Relaxed structures: Hf2SnSb3

One point defect at a time was put into Hf2SnSb3: Sb vacancy (8-fold site); C interstitial. The perfect cell has 24 atoms. Its lattice was held, and the atoms relaxed.

A neutral Sb vacancy (8-fold site) in Hf2SnSb3 (P-4m2), 24-atom cell, relaxed in r2SCAN:
{"group": "I-4m2", "cell": {"a": 8.119, "c": 17.325}, "sites": [["Hf", "8i", 0, 0.2496, 0.3686], ["Hf", "8i", 0, 0.2584, 0.8637], ["Sb", "2b", 0, 0, 0.5], ["Sb", "4f", 0, 0.5, 0.0021], ["Sb", "8i", 0, 0.2461, 0.6896], ["Sb", "8i", 0, 0.2478, 0.1917], ["Sn", "8g", 0.2198, 0.2198, 0]]}

A neutral Sb vacancy (8-fold site) in Hf2SnSb3 (P-4m2), 24-atom cell, relaxed in PBEsol:
{"group": "I-4m2", "cell": {"a": 8.052, "c": 17.129}, "sites": [["Hf", "8i", 0, 0.2504, 0.3694], ["Hf", "8i", 0, 0.2581, 0.8636], ["Sb", "2b", 0, 0, 0.5], ["Sb", "4f", 0, 0.5, 0.0009], ["Sb", "8i", 0, 0.2457, 0.6893], ["Sb", "8i", 0, 0.2483, 0.1918], ["Sn", "8g", 0.2187, 0.2187, 0]]}

A neutral C interstitial in Hf2SnSb3 (P-4m2), 24-atom cell, relaxed in r2SCAN:
25
Lattice="0 8.1194 0 -8.1194 0 0 4.0597 4.0597 8.6625" pbc="T T T"
Hf 0 2.069 2.198
Hf -4.06 2.199 2.218
Hf -4.06 5.92 2.218
Hf 0 6.05 2.198
C -4.06 8.119 2.18
Sb -6.146 4.06 3.273
Sb -1.974 4.06 3.273
Sb -6.123 8.119 3.28
Sb -1.996 8.119 3.28
Sb -4.06 6.053 5.24
Sb 0 6.125 5.239
Sb 0 10.114 5.239
Sb -4.06 10.185 5.24
Hf -2.035 4.06 6.277
Hf 2.035 4.06 6.277
Hf -2.077 8.119 6.261
Hf 2.077 8.119 6.261
Sn 0 8.119 8.482
Sn -4.06 4.06 8.584
Sn 0 4.06 8.563
Sb -2.039 6.101 8.564
Sb 2.039 6.101 8.564
Sn -4.06 8.119 8.561
Sb -2.039 10.137 8.564
Sb 2.039 10.137 8.564

A neutral C interstitial in Hf2SnSb3 (P-4m2), 24-atom cell, relaxed in PBEsol:
25
Lattice="0 8.0524 0 -8.0524 0 0 4.0262 4.0262 8.5647" pbc="T T T"
Hf 0 2.045 2.17
Hf -4.026 2.185 2.184
Hf -4.026 5.867 2.184
Hf 0 6.008 2.17
C -4.026 8.052 2.152
Sb -6.098 4.026 3.238
Sb -1.954 4.026 3.238
Sb -6.073 8.052 3.242
Sb -1.979 8.052 3.242
Sb -4.026 6.003 5.183
Sb 0 6.072 5.183
Sb 0 10.033 5.183
Sb -4.026 10.102 5.183
Hf -2.015 4.026 6.216
Hf 2.015 4.026 6.216
Hf -2.063 8.052 6.196
Hf 2.063 8.052 6.196
Sn 0 8.052 8.376
Sn -4.026 4.026 8.485
Sn 0 4.026 8.451
Sb -2.022 6.052 8.47
Sb 2.022 6.052 8.47
Sn -4.026 8.052 8.467
Sb -2.022 10.053 8.47
Sb 2.022 10.053 8.47
